Relaxed surfaces of SNa2O4 (Fddd)

Miller indices refer to the conventional cell with roughly a = 5.8 Å, b = 12.2 Å, c = 9.7 Å. A slab's termination, or an adsorbate's site, needn't be the most stable one. Unless it was free, the lattice is the bulk crystal's, which may come from another functional.

A (010) slab (12 Na, 24 O and 6 S atoms), relaxed in r2SCAN+rVV10 with the first 18 atoms held:
42
Lattice="5.6144 0 0 -2.6143 4.9686 0 0 0 31.7257" pbc="T T F"
O 0.404 1.301 12.129
O -0.211 3.668 12.129
O 3.211 1.301 13.504
O 2.596 3.668 13.504
Na -0.113 0.916 14.339
S 2.904 2.484 14.339
Na 0.306 4.053 14.339
O 1.713 2.205 15.175
O 4.094 2.764 15.175
O 5.401 0.279 16.55
O 0.406 4.689 16.55
S 4.211 0 17.386
Na 1.613 1.568 17.386
Na -1.421 3.4 17.386
O 3.904 1.184 18.222
O 1.904 3.785 18.222
O 1.096 1.184 19.597
O -0.904 3.785 19.597
O 1.093 1.195 7.379
O -0.901 3.774 7.379
S 1.404 0 8.191
Na 4.447 1.605 8.248
Na 1.361 3.364 8.248
O 2.603 0.288 9.036
O -2.41 4.681 9.036
O -1.095 2.205 10.453
O 1.288 2.764 10.453
Na 2.697 0.908 11.274
S 0.096 2.484 11.292
Na 3.111 4.061 11.274
S 1.404 0 20.433
Na 4.418 1.577 20.451
Na 1.39 3.392 20.451
O 2.595 0.279 21.272
O -2.402 4.689 21.272
O -1.103 2.196 22.69
O 1.296 2.772 22.69
Na 2.668 0.879 23.478
S 0.096 2.484 23.535
Na 3.139 4.089 23.478
O 0.407 1.289 24.347
O -0.214 3.679 24.347
